Relaxed structures from a DFT study of these cases:
- HfCl4 adsorbed on a full inhibitor layer of bis(dimethylamino)dimethylsilane (bound by SiMe2(NMe2)2 → SiC6H17N2* + ½ H2; 1.2 per nm²) on bare Pt(111)
- the reaction HfCl4 → HfCl3* + Cl* at a full inhibitor layer of bis(dimethylamino)dimethylsilane (bound by SiMe2(NMe2)2 → SiC6H17N2* + ½ H2; 1.2 per nm²) on bare Pt(111)
- HfCl4 adsorbed on a full inhibitor layer of bis(dimethylamino)dimethylsilane (bound by SiMe2(NMe2)2 → SiC6H17N2* + ½ H2; 1.2 per nm²), less one molecule per cell, on bare Pt(111)
- the reaction HfCl4 → HfCl3* + Cl* at a full inhibitor layer of bis(dimethylamino)dimethylsilane (bound by SiMe2(NMe2)2 → SiC6H17N2* + ½ H2; 1.2 per nm²), less one molecule per cell, on bare Pt(111)

They can include metastable forms and reference structures, such as a clean host or a free molecule. Learned potentials proposed many of the starting structures, and made any amorphous part.

A slab (C12Cl4H34HfN4Pt100Si2), relaxed in r2SCAN+rVV10 with the first 50 atoms held:
157
Lattice="13.878 0 0 -6.939 12.0187 0 0 0 25" pbc="T T F"
Pt 0 1.602 6
Pt 2.776 1.602 6
Pt 5.551 1.602 6
Pt 8.327 1.602 6
Pt 11.102 1.602 6
Pt -1.388 4.006 6
Pt 1.388 4.006 6
Pt 4.163 4.006 6
Pt 6.939 4.006 6
Pt 9.715 4.006 6
Pt -2.776 6.41 6
Pt 0 6.41 6
Pt 2.776 6.41 6
Pt 5.551 6.41 6
Pt 8.327 6.41 6
Pt -4.163 8.814 6
Pt -1.388 8.814 6
Pt 1.388 8.814 6
Pt 4.163 8.814 6
Pt 6.939 8.814 6
Pt -5.551 11.217 6
Pt -2.776 11.217 6
Pt 0 11.217 6
Pt 2.776 11.217 6
Pt 5.551 11.217 6
Pt 1.388 0.801 8.266
Pt 4.163 0.801 8.266
Pt 6.939 0.801 8.266
Pt 9.715 0.801 8.266
Pt 12.49 0.801 8.266
Pt 0 3.205 8.266
Pt 2.776 3.205 8.266
Pt 5.551 3.205 8.266
Pt 8.327 3.205 8.266
Pt 11.102 3.205 8.266
Pt -1.388 5.609 8.266
Pt 1.388 5.609 8.266
Pt 4.163 5.609 8.266
Pt 6.939 5.609 8.266
Pt 9.715 5.609 8.266
Pt -2.776 8.012 8.266
Pt 0 8.012 8.266
Pt 2.776 8.012 8.266
Pt 5.551 8.012 8.266
Pt 8.327 8.012 8.266
Pt -4.163 10.416 8.266
Pt -1.388 10.416 8.266
Pt 1.388 10.416 8.266
Pt 4.163 10.416 8.266
Pt 6.939 10.416 8.266
Pt 2.798 0.035 10.517
Pt 6.967 2.384 10.54
Pt 9.696 2.396 10.513
Pt 12.488 2.399 10.46
Pt -2.769 4.827 10.489
Pt 0.045 4.789 10.524
Pt 5.52 4.77 10.514
Pt 8.31 4.824 10.492
Pt -1.396 7.208 10.5
Pt 1.398 7.22 10.472
Pt 4.17 7.194 10.472
Pt 6.955 7.203 10.535
Pt -5.535 9.585 10.518
Pt -2.79 9.611 10.495
Pt -0.002 9.644 10.519
Pt 2.778 9.641 10.524
Pt 5.589 9.588 10.504
Pt -6.925 12.017 10.466
Pt -1.354 12.01 10.534
Pt 4.143 11.997 10.519
Pt 1.419 2.415 10.591
Pt 4.161 2.398 10.585
Pt 2.779 4.772 10.589
Pt -4.151 7.199 10.567
Pt 8.34 0.003 10.655
Pt -0.03 1.586 12.738
Pt 11.143 1.612 12.737
Pt -1.411 4 12.729
Pt 9.714 4.022 12.728
Pt -0.001 6.434 12.738
Pt 2.789 6.427 12.75
Pt 1.38 8.785 12.749
Pt 4.179 8.771 12.733
Pt -5.542 11.191 12.728
Pt 5.591 11.209 12.728
Pt 5.553 1.592 12.765
Pt 6.953 4.026 12.762
Pt 5.554 6.387 12.763
Pt -1.379 8.82 12.762
Pt -2.771 11.184 12.763
Pt -2.763 6.411 12.885
Pt 8.321 6.383 12.898
Pt -4.141 8.828 12.894
Pt 6.937 8.799 12.874
Pt 2.746 1.57 12.959
Pt 8.375 1.603 12.956
Pt 1.341 4.035 12.964
Pt 4.189 4.01 12.975
Pt -0.007 11.2 12.974
Pt 2.837 11.178 12.962
C 4.184 4.03 15.035
C 0.001 11.175 15.034
H 0.526 0.988 15.126
H 10.599 2.193 15.137
N 2.602 1.48 15.155
N 8.522 1.708 15.153
N 1.223 4.134 15.157
H 0.52 6.124 15.233
Hf 9.058 7.594 15.178
H 3.665 9.079 15.227
N 2.964 11.069 15.155
H 11.446 0.511 15.27
H -0.316 2.669 15.275
H 7.293 3.411 15.282
H 2.282 5.986 15.291
Cl 6.883 8.872 15.349
H 1.903 9.219 15.285
H -3.103 11.798 15.283
H 4.691 1.327 15.406
H 6.432 1.866 15.377
H 5.088 3.544 15.403
H 9.51 3.555 15.388
H -0.859 4.339 15.392
H 4.247 5.07 15.373
Cl -2.654 6.321 15.366
H -0.064 10.135 15.373
H 5.046 10.858 15.389
H -5.321 11.65 15.396
H -0.902 11.664 15.404
C 1.44 0.684 15.634
C 9.682 2.503 15.635
C 1.35 5.54 15.641
C 2.835 9.664 15.637
C 3.796 0.788 15.704
C 7.324 2.399 15.693
Si 2.68 3.21 15.693
C -0.073 3.643 15.69
C 4.262 11.558 15.687
Si 1.507 11.995 15.691
Cl 8.057 5.923 16.583
Cl -3.838 9.28 16.58
H 1.336 0.782 16.721
H 9.778 2.413 16.724
H 1.298 5.563 16.736
H 2.886 9.638 16.731
H 3.729 0.71 16.795
H 7.376 2.466 16.786
H -0.037 3.598 16.786
H 4.226 11.604 16.782
C 2.666 3.192 17.566
C 1.524 12.014 17.564
H 7.546 0.457 17.937
H 3.58 2.724 17.938
H 2.664 4.214 17.95
H 1.532 10.992 17.949
H 9.306 0.526 18.01
H 1.82 2.666 18.013

A slab (C12Cl4H34HfN4Pt100Si2), relaxed in r2SCAN+rVV10 with the first 50 atoms held:
157
Lattice="13.878 0 0 -6.939 12.0187 0 0 0 25" pbc="T T F"
Pt 0 1.602 6
Pt 2.776 1.602 6
Pt 5.551 1.602 6
Pt 8.327 1.602 6
Pt 11.102 1.602 6
Pt -1.388 4.006 6
Pt 1.388 4.006 6
Pt 4.163 4.006 6
Pt 6.939 4.006 6
Pt 9.715 4.006 6
Pt -2.776 6.41 6
Pt 0 6.41 6
Pt 2.776 6.41 6
Pt 5.551 6.41 6
Pt 8.327 6.41 6
Pt -4.163 8.814 6
Pt -1.388 8.814 6
Pt 1.388 8.814 6
Pt 4.163 8.814 6
Pt 6.939 8.814 6
Pt -5.551 11.217 6
Pt -2.776 11.217 6
Pt 0 11.217 6
Pt 2.776 11.217 6
Pt 5.551 11.217 6
Pt 1.388 0.801 8.266
Pt 4.163 0.801 8.266
Pt 6.939 0.801 8.266
Pt 9.715 0.801 8.266
Pt 12.49 0.801 8.266
Pt 0 3.205 8.266
Pt 2.776 3.205 8.266
Pt 5.551 3.205 8.266
Pt 8.327 3.205 8.266
Pt 11.102 3.205 8.266
Pt -1.388 5.609 8.266
Pt 1.388 5.609 8.266
Pt 4.163 5.609 8.266
Pt 6.939 5.609 8.266
Pt 9.715 5.609 8.266
Pt -2.776 8.012 8.266
Pt 0 8.012 8.266
Pt 2.776 8.012 8.266
Pt 5.551 8.012 8.266
Pt 8.327 8.012 8.266
Pt -4.163 10.416 8.266
Pt -1.388 10.416 8.266
Pt 1.388 10.416 8.266
Pt 4.163 10.416 8.266
Pt 6.939 10.416 8.266
Pt 0.013 0.005 10.47
Pt 2.797 0.042 10.523
Pt 6.965 2.388 10.54
Pt 9.693 2.399 10.527
Pt 12.485 2.407 10.468
Pt -2.771 4.821 10.488
Pt 0.038 4.785 10.528
Pt 8.319 4.816 10.509
Pt -1.401 7.209 10.491
Pt 1.388 7.209 10.469
Pt 4.178 7.192 10.481
Pt 6.953 7.176 10.529
Pt 9.715 7.201 10.54
Pt -5.525 9.599 10.487
Pt -2.784 9.614 10.5
Pt -0.014 9.637 10.52
Pt 2.773 9.633 10.512
Pt 5.585 9.596 10.479
Pt -1.355 12.014 10.531
Pt 4.139 12 10.529
Pt 1.419 2.42 10.595
Pt 4.17 2.405 10.574
Pt 2.782 4.77 10.583
Pt 5.524 4.808 10.58
Pt 1.399 12.015 10.647
Pt -0.04 1.595 12.737
Pt 11.147 1.602 12.743
Pt -0.037 6.432 12.749
Pt 2.78 6.424 12.72
Pt 1.366 8.775 12.733
Pt 4.185 8.792 12.705
Pt -5.543 11.174 12.738
Pt 5.6 11.194 12.735
Pt 5.549 1.583 12.766
Pt -1.428 4.017 12.757
Pt 6.982 4.007 12.772
Pt 9.733 4.028 12.76
Pt -1.393 8.796 12.783
Pt 6.986 8.817 12.765
Pt -2.774 11.187 12.763
Pt -2.759 6.401 12.89
Pt 5.595 6.406 12.869
Pt 8.375 6.412 12.908
Pt -4.146 8.824 12.864
Pt 2.719 1.561 12.96
Pt 8.384 1.582 12.958
Pt 1.335 4.049 12.966
Pt 4.189 3.984 12.967
Pt -0.025 11.187 12.961
Pt 2.824 11.158 12.958
C 4.209 3.918 15.026
C -0.054 11.146 15.023
H 0.413 1.193 15.11
H 10.646 1.918 15.139
Cl 5.554 7.079 15.13
Hf -4.001 7.39 15.129
N 2.907 10.939 15.148
N 2.521 1.477 15.151
N 8.542 1.614 15.15
N 1.267 4.209 15.154
H 0.748 6.257 15.207
H 3.484 8.901 15.214
H 1.727 9.15 15.204
H 11.508 0.244 15.313
H -0.41 2.905 15.327
H 7.381 3.369 15.296
H 2.5 5.962 15.252
H -5.576 11.742 15.329
H -3.297 11.717 15.3
H 6.464 1.857 15.423
H 5.071 3.334 15.351
H 9.68 3.374 15.354
H -0.779 4.628 15.42
H 4.381 4.933 15.393
H -0.181 10.113 15.36
H 4.956 10.546 15.418
H -0.935 11.686 15.376
H 4.592 1.188 15.452
C 1.292 0.779 15.604
C 9.758 2.321 15.625
C 1.531 5.609 15.61
C 2.674 9.53 15.592
C 3.656 0.707 15.724
C 7.385 2.358 15.713
Si 2.668 3.2 15.694
C -0.064 3.857 15.717
C 4.232 11.311 15.711
Si 1.478 11.906 15.688
Cl -1.851 7.507 16.157
Cl -5.012 9.233 16.24
Cl 8.89 5.647 16.391
H 1.197 0.852 16.695
H 9.84 2.245 16.716
H 1.492 5.654 16.705
H 2.681 9.483 16.688
H 3.558 0.634 16.813
H 7.465 2.427 16.803
H -0.012 3.83 16.812
H 4.18 11.347 16.806
C 2.644 3.179 17.566
C 1.493 11.921 17.561
H 7.538 0.406 17.935
H 3.535 2.671 17.941
H 1.453 10.899 17.942
H 9.299 0.392 18.008
H 1.774 2.691 18.007
H 2.686 4.2 17.951

A slab (C12Cl4H34HfN4Pt100Si2), relaxed in r2SCAN+rVV10 with the first 50 atoms held:
157
Lattice="13.878 0 0 -6.939 12.0187 0 0 0 25" pbc="T T F"
Pt 0 1.602 6
Pt 2.776 1.602 6
Pt 5.551 1.602 6
Pt 8.327 1.602 6
Pt 11.102 1.602 6
Pt -1.388 4.006 6
Pt 1.388 4.006 6
Pt 4.163 4.006 6
Pt 6.939 4.006 6
Pt 9.715 4.006 6
Pt -2.776 6.41 6
Pt 0 6.41 6
Pt 2.776 6.41 6
Pt 5.551 6.41 6
Pt 8.327 6.41 6
Pt -4.163 8.814 6
Pt -1.388 8.814 6
Pt 1.388 8.814 6
Pt 4.163 8.814 6
Pt 6.939 8.814 6
Pt -5.551 11.217 6
Pt -2.776 11.217 6
Pt 0 11.217 6
Pt 2.776 11.217 6
Pt 5.551 11.217 6
Pt 1.388 0.801 8.266
Pt 4.163 0.801 8.266
Pt 6.939 0.801 8.266
Pt 9.715 0.801 8.266
Pt 12.49 0.801 8.266
Pt 0 3.205 8.266
Pt 2.776 3.205 8.266
Pt 5.551 3.205 8.266
Pt 8.327 3.205 8.266
Pt 11.102 3.205 8.266
Pt -1.388 5.609 8.266
Pt 1.388 5.609 8.266
Pt 4.163 5.609 8.266
Pt 6.939 5.609 8.266
Pt 9.715 5.609 8.266
Pt -2.776 8.012 8.266
Pt 0 8.012 8.266
Pt 2.776 8.012 8.266
Pt 5.551 8.012 8.266
Pt 8.327 8.012 8.266
Pt -4.163 10.416 8.266
Pt -1.388 10.416 8.266
Pt 1.388 10.416 8.266
Pt 4.163 10.416 8.266
Pt 6.939 10.416 8.266
Pt 0.018 0.007 10.469
Pt 2.8 0.04 10.518
Pt -1.39 2.409 10.468
Pt 6.968 2.381 10.53
Pt 9.697 2.394 10.525
Pt -2.763 4.825 10.485
Pt 0.042 4.788 10.528
Pt 8.327 4.811 10.497
Pt -4.149 7.207 10.539
Pt -1.396 7.218 10.494
Pt 1.385 7.217 10.47
Pt 4.175 7.198 10.474
Pt 6.96 7.184 10.516
Pt -2.791 9.62 10.502
Pt -0.012 9.644 10.521
Pt 2.783 9.63 10.527
Pt 5.585 9.6 10.488
Pt 8.33 9.584 10.531
Pt -1.354 12.014 10.531
Pt 4.137 12.004 10.531
Pt 1.424 2.418 10.597
Pt 4.174 2.406 10.579
Pt 2.782 4.769 10.578
Pt 5.527 4.802 10.558
Pt 1.403 12.01 10.66
Pt -0.031 1.604 12.744
Pt 2.773 6.42 12.711
Pt 1.347 8.786 12.747
Pt 4.126 8.823 12.698
Pt -5.517 11.218 12.743
Pt 5.599 11.219 12.723
Pt 5.558 1.589 12.768
Pt 11.155 1.614 12.752
Pt -1.417 4.02 12.762
Pt 7.005 3.982 12.764
Pt 9.754 4.027 12.752
Pt 5.593 6.31 12.768
Pt -0.031 6.436 12.751
Pt -1.384 8.805 12.793
Pt 7.045 8.844 12.792
Pt -2.763 11.202 12.767
Pt -2.738 6.404 12.899
Pt 8.402 6.401 12.856
Pt -4.11 8.833 12.89
Pt 2.735 1.589 12.965
Pt 8.391 1.595 12.962
Pt 4.186 3.982 12.978
Pt 1.331 4.053 12.966
Pt -0.026 11.197 12.981
Pt 2.802 11.195 12.982
Cl 5.744 7.855 14.702
C 4.206 4.029 15.036
C -0.072 11.198 15.042
H 0.468 1.17 15.129
Hf -3.93 7.407 15.125
N 2.566 1.532 15.163
N 8.523 1.674 15.163
H 10.624 2.014 15.167
N 1.253 4.223 15.159
H 2.402 6.027 15.221
H 0.644 6.245 15.212
H 1.692 9.214 15.234
N 2.878 10.996 15.176
H 11.459 0.321 15.342
H 7.356 3.423 15.273
H 3.441 8.963 15.286
H -3.206 11.805 15.318
H 4.645 1.302 15.436
H 6.442 1.912 15.394
H -0.361 2.845 15.352
H 5.093 3.508 15.398
H 9.63 3.453 15.373
H -0.813 4.55 15.4
H 4.313 5.067 15.364
H -0.197 10.169 15.396
H 4.935 10.631 15.42
H -0.957 11.739 15.378
H -5.465 11.761 15.361
C 1.363 0.796 15.626
C 9.725 2.4 15.647
C 1.46 5.633 15.605
C 2.63 9.598 15.64
C 3.727 0.799 15.729
C 7.355 2.416 15.699
Si 2.68 3.259 15.7
C -0.064 3.822 15.721
C 4.201 11.377 15.731
Si 1.453 11.971 15.707
Cl 8.556 5.827 16.222
Cl -1.871 7.138 16.29
Cl -4.65 9.343 16.315
H 1.267 0.875 16.716
H 9.8 2.325 16.738
H 1.436 5.684 16.7
H 2.611 9.57 16.735
H 3.647 0.736 16.821
H 7.414 2.495 16.791
H -0.02 3.825 16.816
H 4.16 11.4 16.827
C 2.658 3.239 17.574
C 1.463 11.999 17.581
H 7.525 0.518 17.947
H 3.577 2.785 17.95
H 9.284 0.444 18.026
H 1.817 2.701 18.015
H 2.636 4.261 17.96
H 1.386 10.983 17.972

A slab (C6Cl4H17HfN2Pt100Si), relaxed in r2SCAN+rVV10 with the first 50 atoms held:
131
Lattice="13.878 0 0 -6.939 12.0187 0 0 0 25" pbc="T T F"
Pt 0 1.602 6
Pt 2.776 1.602 6
Pt 5.551 1.602 6
Pt 8.327 1.602 6
Pt 11.102 1.602 6
Pt -1.388 4.006 6
Pt 1.388 4.006 6
Pt 4.163 4.006 6
Pt 6.939 4.006 6
Pt 9.715 4.006 6
Pt -2.776 6.41 6
Pt 0 6.41 6
Pt 2.776 6.41 6
Pt 5.551 6.41 6
Pt 8.327 6.41 6
Pt -4.163 8.814 6
Pt -1.388 8.814 6
Pt 1.388 8.814 6
Pt 4.163 8.814 6
Pt 6.939 8.814 6
Pt -5.551 11.217 6
Pt -2.776 11.217 6
Pt 0 11.217 6
Pt 2.776 11.217 6
Pt 5.551 11.217 6
Pt 1.388 0.801 8.266
Pt 4.163 0.801 8.266
Pt 6.939 0.801 8.266
Pt 9.715 0.801 8.266
Pt 12.49 0.801 8.266
Pt 0 3.205 8.266
Pt 2.776 3.205 8.266
Pt 5.551 3.205 8.266
Pt 8.327 3.205 8.266
Pt 11.102 3.205 8.266
Pt -1.388 5.609 8.266
Pt 1.388 5.609 8.266
Pt 4.163 5.609 8.266
Pt 6.939 5.609 8.266
Pt 9.715 5.609 8.266
Pt -2.776 8.012 8.266
Pt 0 8.012 8.266
Pt 2.776 8.012 8.266
Pt 5.551 8.012 8.266
Pt 8.327 8.012 8.266
Pt -4.163 10.416 8.266
Pt -1.388 10.416 8.266
Pt 1.388 10.416 8.266
Pt 4.163 10.416 8.266
Pt 6.939 10.416 8.266
Pt 0.019 0.015 10.525
Pt 2.776 0.003 10.529
Pt -1.377 2.387 10.498
Pt 4.17 2.383 10.491
Pt 6.966 2.379 10.543
Pt 9.702 2.377 10.545
Pt -2.756 4.79 10.487
Pt 0.022 4.792 10.534
Pt 2.765 4.787 10.524
Pt 5.551 4.791 10.484
Pt 8.337 4.802 10.494
Pt -4.157 7.205 10.497
Pt -1.379 7.208 10.49
Pt 1.394 7.217 10.489
Pt 4.171 7.201 10.483
Pt 6.953 7.205 10.494
Pt -5.541 9.641 10.525
Pt -2.768 9.613 10.5
Pt 0.012 9.642 10.531
Pt 2.78 9.638 10.541
Pt 5.566 9.614 10.494
Pt -1.355 12.005 10.528
Pt 4.143 12.003 10.54
Pt 1.393 2.411 10.563
Pt 8.34 0 10.657
Pt 5.578 11.195 12.749
Pt 5.521 1.604 12.762
Pt 11.158 1.616 12.77
Pt -1.398 4.003 12.785
Pt 4.205 4.003 12.769
Pt 6.952 4.029 12.759
Pt 9.735 4.03 12.76
Pt -2.763 6.396 12.78
Pt -0.006 6.412 12.771
Pt 2.807 6.417 12.759
Pt 5.572 6.395 12.776
Pt 8.343 6.403 12.791
Pt -4.138 8.771 12.774
Pt -1.388 8.78 12.775
Pt 1.383 8.766 12.757
Pt 4.2 8.775 12.755
Pt 6.951 8.77 12.772
Pt -2.766 11.197 12.771
Pt -0.005 1.603 12.885
Pt 2.809 1.599 12.856
Pt 1.406 4.027 12.895
Pt -5.533 11.172 12.871
Pt 8.343 1.614 12.972
Pt -0.035 11.185 12.965
Pt 2.794 11.186 12.972
C -0.136 11.166 15.025
N 8.315 1.711 15.142
N 2.84 11.09 15.138
Hf 1.419 1.666 15.179
H 7.002 3.365 15.241
H 3.56 9.106 15.239
H 11.302 0.559 15.281
H 6.176 1.801 15.291
H 10.387 2.22 15.3
Cl 1.455 4.181 15.304
H 1.796 9.223 15.273
Cl -5.611 11.157 15.292
H -1.056 11.665 15.346
H 9.267 3.577 15.374
H -0.211 10.128 15.364
H 4.93 10.917 15.384
C 7.054 2.346 15.635
C 2.718 9.684 15.629
C 9.424 2.541 15.688
C 4.128 11.598 15.682
Si 1.359 11.995 15.694
Cl 3.455 1.575 16.411
Cl -0.411 1.717 16.704
H 7.061 2.389 16.729
H 2.753 9.671 16.723
H 9.424 2.496 16.782
H 4.09 11.639 16.775
C 1.397 12.015 17.561
H 7.447 0.504 17.94
H 1.356 10.994 17.945
H 9.211 0.482 17.995

A slab (C6Cl4H17HfN2Pt100Si), relaxed in r2SCAN+rVV10 with the first 50 atoms held:
131
Lattice="13.878 0 0 -6.939 12.0187 0 0 0 25" pbc="T T F"
Pt 0 1.602 6
Pt 2.776 1.602 6
Pt 5.551 1.602 6
Pt 8.327 1.602 6
Pt 11.102 1.602 6
Pt -1.388 4.006 6
Pt 1.388 4.006 6
Pt 4.163 4.006 6
Pt 6.939 4.006 6
Pt 9.715 4.006 6
Pt -2.776 6.41 6
Pt 0 6.41 6
Pt 2.776 6.41 6
Pt 5.551 6.41 6
Pt 8.327 6.41 6
Pt -4.163 8.814 6
Pt -1.388 8.814 6
Pt 1.388 8.814 6
Pt 4.163 8.814 6
Pt 6.939 8.814 6
Pt -5.551 11.217 6
Pt -2.776 11.217 6
Pt 0 11.217 6
Pt 2.776 11.217 6
Pt 5.551 11.217 6
Pt 1.388 0.801 8.266
Pt 4.163 0.801 8.266
Pt 6.939 0.801 8.266
Pt 9.715 0.801 8.266
Pt 12.49 0.801 8.266
Pt 0 3.205 8.266
Pt 2.776 3.205 8.266
Pt 5.551 3.205 8.266
Pt 8.327 3.205 8.266
Pt 11.102 3.205 8.266
Pt -1.388 5.609 8.266
Pt 1.388 5.609 8.266
Pt 4.163 5.609 8.266
Pt 6.939 5.609 8.266
Pt 9.715 5.609 8.266
Pt -2.776 8.012 8.266
Pt 0 8.012 8.266
Pt 2.776 8.012 8.266
Pt 5.551 8.012 8.266
Pt 8.327 8.012 8.266
Pt -4.163 10.416 8.266
Pt -1.388 10.416 8.266
Pt 1.388 10.416 8.266
Pt 4.163 10.416 8.266
Pt 6.939 10.416 8.266
Pt 0.009 0.021 10.505
Pt 2.79 0.006 10.495
Pt -1.377 2.394 10.503
Pt 1.395 2.404 10.535
Pt 4.176 2.391 10.498
Pt 6.968 2.38 10.542
Pt 9.698 2.378 10.546
Pt -2.753 4.79 10.493
Pt 0.016 4.796 10.515
Pt 2.769 4.79 10.512
Pt 5.547 4.794 10.487
Pt 8.334 4.805 10.492
Pt -4.149 7.204 10.501
Pt -1.369 7.208 10.496
Pt 1.393 7.215 10.492
Pt 4.16 7.201 10.488
Pt 6.947 7.221 10.527
Pt -2.768 9.615 10.497
Pt 0.012 9.645 10.527
Pt 2.777 9.642 10.535
Pt 5.568 9.615 10.518
Pt 8.322 9.614 10.532
Pt -1.353 12.008 10.534
Pt 4.142 12.005 10.545
Pt 8.34 0.002 10.661
Pt 4.17 8.781 12.739
Pt 2.799 1.599 12.844
Pt 5.525 1.607 12.764
Pt 11.166 1.633 12.769
Pt -1.366 4.014 12.799
Pt 4.175 4.006 12.793
Pt 6.944 4.025 12.759
Pt 9.749 4.026 12.76
Pt -2.754 6.404 12.78
Pt 0.011 6.384 12.794
Pt 2.782 6.387 12.78
Pt 5.554 6.383 12.763
Pt 8.355 6.391 12.775
Pt -4.127 8.802 12.773
Pt -1.38 8.778 12.768
Pt 1.378 8.762 12.755
Pt -5.52 11.224 12.772
Pt -2.788 11.214 12.775
Pt 5.598 11.24 12.754
Pt 0.034 1.612 12.879
Pt 1.398 4.019 12.874
Pt 6.957 8.802 12.869
Pt 8.338 1.615 12.98
Pt -0.039 11.181 12.96
Pt 2.807 11.2 12.979
C -0.122 11.128 15.016
N 8.285 1.7 15.15
Hf 1.65 2.534 15.127
N 2.86 11.114 15.142
H 6.94 3.33 15.248
Cl 6.783 8.812 15.165
H 11.297 0.613 15.266
H 6.144 1.748 15.29
H 10.345 2.249 15.315
H 1.871 9.218 15.275
H 3.645 9.153 15.258
H -0.168 10.084 15.342
H 9.199 3.583 15.398
H 4.951 10.978 15.424
H -1.052 11.599 15.352
C 7.01 2.311 15.64
C 2.779 9.705 15.635
C 9.376 2.548 15.704
C 4.136 11.657 15.689
Si 1.356 11.979 15.695
Cl 3.048 0.904 16.124
Cl -0.411 2.204 16.225
Cl 2.507 4.464 16.155
H 7.014 2.351 16.734
H 2.81 9.694 16.729
H 9.373 2.496 16.797
H 4.078 11.724 16.78
C 1.351 11.978 17.562
H 7.364 0.416 17.919
H 1.347 10.95 17.928
H 9.123 0.478 18.036

A slab (C6Cl4H17HfN2Pt100Si), relaxed in r2SCAN+rVV10 with the first 50 atoms held:
131
Lattice="13.878 0 0 -6.939 12.0187 0 0 0 25" pbc="T T F"
Pt 0 1.602 6
Pt 2.776 1.602 6
Pt 5.551 1.602 6
Pt 8.327 1.602 6
Pt 11.102 1.602 6
Pt -1.388 4.006 6
Pt 1.388 4.006 6
Pt 4.163 4.006 6
Pt 6.939 4.006 6
Pt 9.715 4.006 6
Pt -2.776 6.41 6
Pt 0 6.41 6
Pt 2.776 6.41 6
Pt 5.551 6.41 6
Pt 8.327 6.41 6
Pt -4.163 8.814 6
Pt -1.388 8.814 6
Pt 1.388 8.814 6
Pt 4.163 8.814 6
Pt 6.939 8.814 6
Pt -5.551 11.217 6
Pt -2.776 11.217 6
Pt 0 11.217 6
Pt 2.776 11.217 6
Pt 5.551 11.217 6
Pt 1.388 0.801 8.266
Pt 4.163 0.801 8.266
Pt 6.939 0.801 8.266
Pt 9.715 0.801 8.266
Pt 12.49 0.801 8.266
Pt 0 3.205 8.266
Pt 2.776 3.205 8.266
Pt 5.551 3.205 8.266
Pt 8.327 3.205 8.266
Pt 11.102 3.205 8.266
Pt -1.388 5.609 8.266
Pt 1.388 5.609 8.266
Pt 4.163 5.609 8.266
Pt 6.939 5.609 8.266
Pt 9.715 5.609 8.266
Pt -2.776 8.012 8.266
Pt 0 8.012 8.266
Pt 2.776 8.012 8.266
Pt 5.551 8.012 8.266
Pt 8.327 8.012 8.266
Pt -4.163 10.416 8.266
Pt -1.388 10.416 8.266
Pt 1.388 10.416 8.266
Pt 4.163 10.416 8.266
Pt 6.939 10.416 8.266
Pt 0.007 0.015 10.491
Pt 2.793 0.012 10.498
Pt 1.399 2.408 10.535
Pt 4.175 2.388 10.497
Pt 6.967 2.376 10.534
Pt 9.693 2.38 10.534
Pt 12.494 2.393 10.492
Pt -2.75 4.789 10.488
Pt 0.022 4.793 10.519
Pt 2.765 4.79 10.516
Pt 5.539 4.787 10.485
Pt 8.332 4.828 10.532
Pt -4.15 7.206 10.51
Pt -1.36 7.208 10.494
Pt 1.394 7.22 10.492
Pt 4.149 7.202 10.487
Pt 6.944 7.205 10.51
Pt -5.541 9.62 10.516
Pt -2.783 9.603 10.544
Pt 0.011 9.646 10.529
Pt 2.778 9.646 10.537
Pt 5.579 9.598 10.535
Pt -1.35 11.999 10.53
Pt 4.141 12 10.534
Pt 8.34 0.001 10.673
Pt 5.517 6.377 12.749
Pt 0.009 1.608 12.841
Pt 5.513 1.609 12.767
Pt 11.156 1.622 12.761
Pt -1.356 4.001 12.804
Pt 4.151 3.997 12.796
Pt 6.903 3.979 12.755
Pt 9.773 3.982 12.758
Pt 8.338 6.289 12.785
Pt -2.715 6.381 12.754
Pt 0.029 6.371 12.801
Pt 2.769 6.372 12.794
Pt -1.322 8.773 12.78
Pt 1.388 8.76 12.762
Pt 4.128 8.771 12.764
Pt -4.039 8.861 12.788
Pt 6.845 8.859 12.786
Pt -5.534 11.244 12.761
Pt -2.766 11.263 12.784
Pt 5.573 11.26 12.761
Pt 2.784 1.606 12.867
Pt 1.398 4.003 12.907
Pt 8.335 1.607 12.983
Pt -0.03 11.186 12.985
Pt 2.801 11.201 12.989
Cl 8.348 8.008 14.561
C -0.097 11.146 15.044
Hf 1.37 2.353 15.112
N 8.296 1.724 15.155
H 6.945 3.349 15.248
N 2.885 11.137 15.16
H 11.325 0.638 15.291
H 6.155 1.77 15.297
H 10.355 2.28 15.309
H 3.64 9.166 15.262
H 1.875 9.255 15.317
H 9.206 3.611 15.379
H -0.142 10.104 15.375
H 4.978 11.003 15.389
H -1.025 11.619 15.379
C 7.021 2.333 15.646
C 9.386 2.581 15.697
C 2.793 9.733 15.661
C 4.168 11.671 15.695
Si 1.382 12.01 15.709
Cl 1.28 0.147 15.982
Cl -0.527 3.341 16.133
Cl 3.24 3.292 16.21
H 7.026 2.379 16.739
H 9.386 2.542 16.791
H 2.843 9.724 16.755
H 4.135 11.708 16.789
C 8.36 0.016 17.577
H 7.465 0.509 17.959
H 9.228 0.516 18.008
H 1.399 11.013 17.962
